Relaxed surfaces of RuNbO4 (C2/m)

Miller indices refer to the conventional cell with roughly a = 9.4 Å, b = 6.0 Å, c = 4.7 Å, beta = 90.5°. A slab's termination, or an adsorbate's site, needn't be the most stable one. Unless it was free, the lattice is the bulk crystal's, which may come from another functional.

A (201) slab (8 Nb, 32 O and 8 Ru atoms), relaxed in RPBE with the first 20 atoms held:
48
Lattice="6.1568 0 0 3.0784 6.7286 0 0 0 27.5376" pbc="T T F"
Nb 3.078 3.299 11.884
O 3.078 1.291 12.033
O 3.078 5.318 12.022
O 6.157 1.387 12.133
O 6.157 5.414 12.123
Ru 4.546 6.716 12.078
Ru 7.768 6.716 12.078
Nb 6.157 3.405 12.271
O 1.606 3.356 13.384
O 4.551 3.356 13.384
O 4.551 6.707 14.154
O 7.763 6.707 14.154
Nb 6.157 6.658 15.266
O 3.078 1.947 15.404
O 6.157 4.649 15.415
O 6.157 2.043 15.505
Ru 1.611 3.346 15.46
Ru 4.546 3.346 15.46
O 3.078 4.745 15.515
Nb 6.157 0.035 15.653
O 4.629 6.717 7.459
O 7.685 6.717 7.459
Nb 3.078 0.086 8.634
O 6.157 1.989 8.572
O 3.078 4.626 8.629
O 6.157 4.724 8.605
Nb 3.078 6.615 8.607
O 3.078 2.072 8.65
Ru 4.709 3.352 8.714
Ru 7.604 3.352 8.714
O 4.589 6.72 10.038
O 7.724 6.72 10.038
O 4.68 3.348 10.76
O 7.633 3.348 10.76
O 4.68 6.714 16.778
O 7.633 6.714 16.778
O 1.568 3.342 17.5
O 4.589 3.342 17.5
Ru 4.709 6.71 18.824
Ru 7.604 6.71 18.824
O 6.157 1.262 18.887
Nb 6.157 3.248 18.903
Nb 3.078 3.447 18.931
O 6.157 5.339 18.933
O 3.078 5.436 18.909
O 3.078 1.345 18.966
O 4.629 3.345 20.079
O 7.685 3.345 20.079

A (201) slab (8 Nb, 32 O and 8 Ru atoms), relaxed in RPBE with the first 24 atoms held:
48
Lattice="6.1568 0 0 3.0784 6.7286 0 0 0 27.5376" pbc="T T F"
O 4.629 6.717 6.209
O 7.685 6.717 6.209
O 6.157 1.989 7.322
Nb 3.078 0.086 7.384
O 3.078 2.072 7.4
O 3.078 4.626 7.379
O 6.157 4.724 7.355
Nb 3.078 6.615 7.357
Ru 4.709 3.352 7.464
Ru 7.604 3.352 7.464
O 4.589 6.72 8.788
O 7.724 6.72 8.788
O 4.68 3.348 9.51
O 7.633 3.348 9.51
Nb 3.078 3.299 10.634
O 3.078 1.291 10.783
O 3.078 5.318 10.772
Ru 4.546 6.716 10.828
Ru 7.768 6.716 10.828
O 6.157 1.387 10.883
O 6.157 5.414 10.873
Nb 6.157 3.405 11.021
O 1.606 3.356 12.134
O 4.551 3.356 12.134
O 4.588 6.706 12.895
O 7.726 6.706 12.895
Nb 6.157 6.656 14.098
O 3.078 1.949 14.2
O 6.157 2.048 14.239
Ru 1.605 3.344 14.245
Ru 4.552 3.344 14.245
O 6.157 4.642 14.192
Nb 6.157 0.034 14.326
O 3.078 4.74 14.27
O 4.654 6.712 15.539
O 7.66 6.712 15.539
O 1.561 3.337 16.274
O 4.596 3.337 16.274
Ru 4.703 6.704 17.571
Ru 7.611 6.704 17.571
O 3.078 1.335 17.716
O 6.157 1.257 17.66
Nb 6.157 3.243 17.672
Nb 3.078 3.439 17.714
O 6.157 5.337 17.684
O 3.078 5.427 17.68
O 1.528 3.34 18.854
O 4.629 3.34 18.854

A (201) slab with H added as an adsorbate (1 H, 8 Nb, 32 O and 8 Ru atoms, net moment 1 μB), relaxed in RPBE with the first 24 atoms held:
49
Lattice="6.1568 0 0 3.0784 6.7286 0 0 0 27.5376" pbc="T T F"
O 4.629 6.717 6.209
O 7.685 6.717 6.209
O 6.157 1.989 7.322
Nb 3.078 0.086 7.384
O 3.078 2.072 7.4
O 3.078 4.626 7.379
O 6.157 4.724 7.355
Nb 3.078 6.615 7.357
Ru 4.709 3.352 7.464
Ru 7.604 3.352 7.464
O 4.589 6.72 8.788
O 7.724 6.72 8.788
O 4.68 3.348 9.51
O 7.633 3.348 9.51
Nb 3.078 3.299 10.634
O 3.078 1.291 10.783
O 3.078 5.318 10.772
Ru 4.546 6.716 10.828
Ru 7.768 6.716 10.828
O 6.157 1.387 10.883
O 6.157 5.414 10.873
Nb 6.157 3.405 11.021
O 1.606 3.356 12.134
O 4.551 3.356 12.134
O 4.528 6.701 12.896
O 7.788 6.702 12.925
Nb 6.142 6.65 13.954
O 3.082 1.946 14.155
Ru 1.607 3.342 14.243
Ru 4.549 3.342 14.242
O 6.159 4.645 14.153
O 6.153 2.047 14.266
O 3.075 4.737 14.304
Nb 0.018 0.038 14.446
O 4.702 6.713 15.44
O 7.613 6.711 15.532
O 1.563 3.345 16.27
O 4.594 3.322 16.27
Ru 7.602 6.702 17.53
O 6.167 1.247 17.664
O 3.075 1.34 17.718
Nb 6.145 3.243 17.675
Nb 3.067 3.436 17.711
O 6.15 5.33 17.688
O 3.086 5.432 17.68
Ru 4.704 6.702 17.755
O 4.625 3.344 18.847
O 7.68 3.333 18.847
H 4.697 6.696 19.335

A (201) slab (8 Nb, 32 O and 8 Ru atoms, net moment 0.2 μB), relaxed in RPBE with the first 24 atoms held:
48
Lattice="6.1568 0 0 3.0784 6.7286 0 0 0 27.5376" pbc="T T F"
O 4.629 6.717 6.209
O 7.685 6.717 6.209
O 6.157 1.989 7.322
Nb 3.078 0.086 7.384
O 3.078 2.072 7.4
O 3.078 4.626 7.379
O 6.157 4.724 7.355
Nb 3.078 6.615 7.357
Ru 4.709 3.352 7.464
Ru 7.604 3.352 7.464
O 4.589 6.72 8.788
O 7.724 6.72 8.788
O 4.68 3.348 9.51
O 7.633 3.348 9.51
Nb 3.078 3.299 10.634
O 3.078 1.291 10.783
O 3.078 5.318 10.772
Ru 4.546 6.716 10.828
Ru 7.768 6.716 10.828
O 6.157 1.387 10.883
O 6.157 5.414 10.873
Nb 6.157 3.405 11.021
O 1.606 3.356 12.134
O 4.551 3.356 12.134
O 4.551 6.709 12.897
O 7.739 6.709 12.914
Nb 6.142 6.661 14.032
O 3.068 1.955 14.18
Ru 1.594 3.35 14.24
Ru 4.541 3.349 14.241
O 6.146 4.652 14.172
O 6.143 2.051 14.25
O 3.065 4.745 14.282
Nb 6.164 0.041 14.388
O 4.656 6.721 15.487
O 7.623 6.719 15.548
O 4.609 3.333 16.273
O 1.576 3.362 16.268
Ru 7.607 6.716 17.556
O 6.171 1.273 17.68
O 3.067 1.358 17.733
Nb 5.961 3.272 17.708
Nb 2.888 3.433 17.724
O 6.146 5.337 17.708
O 3.09 5.436 17.694
Ru 4.69 6.715 17.661
O 7.589 3.35 18.887
O 4.527 3.355 18.893
